Relaxed point defects in GeSiS4 (I-4)

Each is one defect in a periodic cell, named by the atoms that it adds and removes. Nearby atoms may have rearranged, and its site needn't be the most stable one. Unless it was free, the lattice is the bulk crystal's, which may come from another functional.

As in place of one Si atom (AsGe8S32Si7, charge -1), relaxed in r2SCAN:
48
Lattice="-11.2317 0 0 0 -11.2317 0 -5.6159 -5.6159 8.8534" pbc="T T T"
Ge -11.168 -11.181 0.107
Ge -11.275 -5.683 0.118
S -4.389 -9.765 1.011
S -6.843 -7.11 1.001
S -4.363 -4.182 1.106
S -6.864 -1.47 1.092
S -1.216 -1.484 1.141
S -9.988 -4.173 1.175
S -9.969 -9.78 1.314
S -1.283 -7.109 1.268
Si -5.615 -8.431 2.137
Si -11.217 -2.813 2.25
Si -5.612 -2.818 2.17
As -11.249 -8.426 2.696
S -4.255 -12.8 3.235
S -13.139 -10.017 3.151
S -9.34 -6.865 3.16
S -9.873 -12.788 3.329
S -6.891 -9.656 3.296
S -4.327 -7.209 3.283
S -12.56 -4.058 3.337
S -6.958 -4.06 3.257
Ge -8.38 -14.027 4.439
Ge -2.985 -8.631 4.401
Ge -8.246 -8.242 4.412
Ge -2.845 -2.829 4.43
S -7.127 -12.536 5.535
S -9.568 -9.751 5.504
S -12.866 -7.132 5.471
S -4.09 -4.344 5.51
S -12.883 -12.61 5.631
S -9.573 -4.262 5.626
S -4.235 -9.897 5.772
S -6.988 -6.969 5.77
Si -8.39 -11.163 6.586
Si -14.044 -5.71 6.553
Si -14.139 -11.259 6.709
Si -8.308 -5.601 6.706
S -12.681 -15.656 7.561
S -9.763 -12.446 7.583
S -12.716 -9.989 7.68
S -9.723 -6.866 7.696
S -7.025 -15.551 7.822
S -15.402 -12.539 7.845
S -7.065 -10.005 7.789
S -15.339 -6.855 7.781
Ge -11.22 -11.237 8.772
Ge -11.241 -5.629 8.771

As in place of one Si atom (AsGe16S64Si15, charge +1), relaxed in r2SCAN:
96
Lattice="0 -11.2317 -8.8534 -11.2317 0 -8.8534 11.2317 0 -8.8534" pbc="T T T"
S -1.39 -9.7 -23.235
Ge 2.865 -8.455 -22.08
S -4.081 -9.916 -21.01
S 1.556 -9.875 -20.98
S -1.559 -6.972 -20.981
Si 2.804 -5.607 -19.911
S -1.444 -4.359 -18.856
S -7.083 -9.978 -18.835
S -1.468 -9.977 -18.845
S 4.15 -9.979 -18.848
S -4.154 -6.869 -18.848
S 1.464 -6.872 -18.848
Ge -0.003 -11.226 -17.702
Ge 0 -5.622 -17.704
Ge 5.616 -5.612 -17.7
S -9.954 -9.808 -16.612
S -4.36 -9.779 -16.562
S 1.252 -9.771 -16.566
S 6.86 -9.768 -16.572
S -6.865 -7.078 -16.57
S -1.255 -7.074 -16.565
S 4.356 -7.068 -16.565
S -4.363 -4.158 -16.576
S 1.252 -4.157 -16.569
S -1.262 -1.459 -16.554
Si -5.607 -8.42 -15.499
Si -0.002 -8.423 -15.492
Si 5.6 -8.427 -15.5
Si 0.002 -2.819 -15.486
Si 5.614 -2.808 -15.477
S -6.966 -9.685 -14.432
S -1.35 -9.677 -14.42
S 4.263 -9.679 -14.42
S -4.269 -7.168 -14.418
S 1.347 -7.168 -14.419
S 6.96 -7.163 -14.432
S -9.851 -7.146 -14.375
S -6.963 -4.058 -14.428
S -1.356 -4.066 -14.423
S 4.265 -4.065 -14.41
S -4.271 -1.556 -14.43
S 1.344 -1.559 -14.415
Ge -2.804 -8.422 -13.284
Ge 2.801 -8.424 -13.283
Ge -2.813 -2.805 -13.288
Ge 2.811 -2.807 -13.273
Ge 8.42 -2.809 -13.272
Ge 8.362 -8.39 -13.227
S -7.153 -6.931 -12.157
S -9.678 -4.273 -12.151
S -1.556 -1.339 -12.152
S -4.067 -9.865 -12.132
S 1.553 -9.889 -12.139
S -1.555 -6.957 -12.141
S 4.066 -6.98 -12.134
S -4.065 -4.257 -12.136
S 1.555 -4.27 -12.139
S 7.165 -4.269 -12.137
S -7.169 -1.356 -12.134
S 4.063 -1.346 -12.137
Si 2.815 -11.229 -11.075
Si -2.819 -5.617 -11.077
Si 2.822 -5.615 -11.08
Si 8.421 -5.602 -11.054
Si -2.808 -0.009 -11.055
Si 2.806 -0.014 -11.054
S -1.454 -9.981 -10.005
S -4.15 -6.87 -9.983
S 1.451 -6.863 -10.005
S -7.068 -4.359 -9.999
S 4.154 -4.358 -9.997
S -1.494 -4.347 -9.974
S -9.74 -1.272 -9.976
S -4.166 -1.258 -9.997
S 1.44 -1.258 -10
S 7.076 -1.258 -9.997
Ge 0.03 -5.559 -8.901
Ge 5.614 -5.613 -8.861
Ge 11.198 -0.059 -8.907
Ge 5.614 -0.004 -8.862
Ge -5.619 -0.005 -8.845
S -1.29 -7.037 -7.756
S -4.368 -4.154 -7.705
S 1.26 -4.155 -7.7
S -6.868 -1.462 -7.704
S -1.255 -1.457 -7.712
S 4.36 -1.458 -7.723
Si 5.614 -2.808 -6.655
As -0.004 -8.421 -6.645
Si -0.004 -2.796 -6.633
S -1.346 -4.056 -5.562
S -4.268 -1.553 -5.555
S 1.354 -1.549 -5.569
Ge 2.811 -2.808 -4.434
S -1.557 -1.344 -3.286
Si -2.824 0 -2.225

As in place of one Si atom (AsGe16S64Si15, atomic moments summing to 0.7 μB), relaxed in r2SCAN:
96
Lattice="0 -11.2317 -8.8534 -11.2317 0 -8.8534 11.2317 0 -8.8534" pbc="T T T"
As -0.007 -8.42 -24.147
S -1.674 -9.877 -23.317
S 1.581 -9.799 -21.045
S -1.583 -7.052 -21.049
S -4.164 -9.916 -20.889
Si 2.778 -11.196 -19.958
Si -2.781 -5.655 -19.961
S 4.139 -9.971 -18.871
S -4.141 -6.881 -18.875
S 1.494 -6.858 -18.851
S -1.428 -4.395 -18.904
S -7.097 -9.991 -18.807
S -1.492 -9.991 -18.848
Ge -0.015 -11.226 -17.717
Ge 5.594 -11.23 -17.734
Ge 0.017 -5.623 -17.721
Ge 0 -0.015 -17.707
S -9.968 -9.797 -16.565
S -4.341 -9.787 -16.576
S 1.248 -9.772 -16.583
S 6.824 -9.761 -16.589
S -6.826 -7.084 -16.585
S -1.249 -7.073 -16.585
S 4.342 -7.056 -16.581
S -4.352 -4.152 -16.591
S 1.254 -4.16 -16.564
S -1.256 -1.479 -16.58
Si -5.573 -8.423 -15.501
Si -0.002 -8.423 -15.508
Si 5.567 -8.424 -15.506
Si -0.009 -2.82 -15.491
Si 5.617 -2.807 -15.456
S -6.897 -9.651 -14.383
S -1.347 -9.673 -14.428
S 4.224 -9.691 -14.446
S -4.228 -7.157 -14.44
S 1.344 -7.173 -14.427
S 6.891 -7.198 -14.384
S -9.557 -6.963 -14.445
S -6.958 -4.063 -14.439
S -1.36 -4.071 -14.421
S 4.268 -4.07 -14.395
S -4.268 -1.554 -14.442
S 1.332 -1.563 -14.412
Ge 8.305 -8.513 -13.255
Ge -2.791 -8.411 -13.279
Ge 2.79 -8.435 -13.282
Ge -8.308 -8.334 -13.25
Ge -8.4 -2.799 -13.284
Ge -2.824 -2.816 -13.287
Ge 2.796 -2.813 -13.276
S -4.042 -9.866 -12.131
S 1.549 -9.892 -12.128
S -1.546 -6.954 -12.128
S 4.043 -6.981 -12.135
S -4.071 -4.277 -12.145
S 1.551 -4.272 -12.13
S 7.196 -4.281 -12.149
S -9.632 -4.249 -12.116
S -1.594 -1.36 -12.121
S -7.155 -1.332 -12.145
S 4.034 -1.333 -12.15
S -7.064 -6.935 -12.029
Si -2.799 -11.223 -11.059
Si -2.806 -5.606 -11.062
Si 2.8 -5.626 -11.061
Si -8.423 -0.006 -11.06
Si -8.373 -5.585 -11.032
Si -2.855 -0.031 -11.032
S -1.45 -9.973 -9.984
S -4.131 -6.853 -9.956
S 1.449 -6.872 -9.984
S 4.161 -4.375 -10.003
S -1.462 -4.344 -9.992
S -9.765 -1.27 -9.989
S 1.429 -1.226 -10.043
S 7.074 -1.246 -10.002
S -7.057 -4.317 -9.94
S -4.173 -1.296 -9.94
Ge -0.003 -5.602 -8.852
Ge 5.64 -5.621 -8.878
Ge -5.604 -5.597 -8.828
Ge -5.624 -0.015 -8.825
S -1.278 -7.049 -7.723
S -4.352 -4.161 -7.659
S 1.258 -4.143 -7.722
S -6.876 -1.453 -7.659
S -1.252 -1.458 -7.708
S 4.357 -1.467 -7.737
Si 5.618 -2.81 -6.664
Si 0.011 -2.797 -6.636
S -1.329 -4.054 -5.558
S 1.366 -1.547 -5.569
S -4.264 -1.547 -5.54
Ge -2.793 -2.804 -4.421
S -1.549 -1.344 -3.275
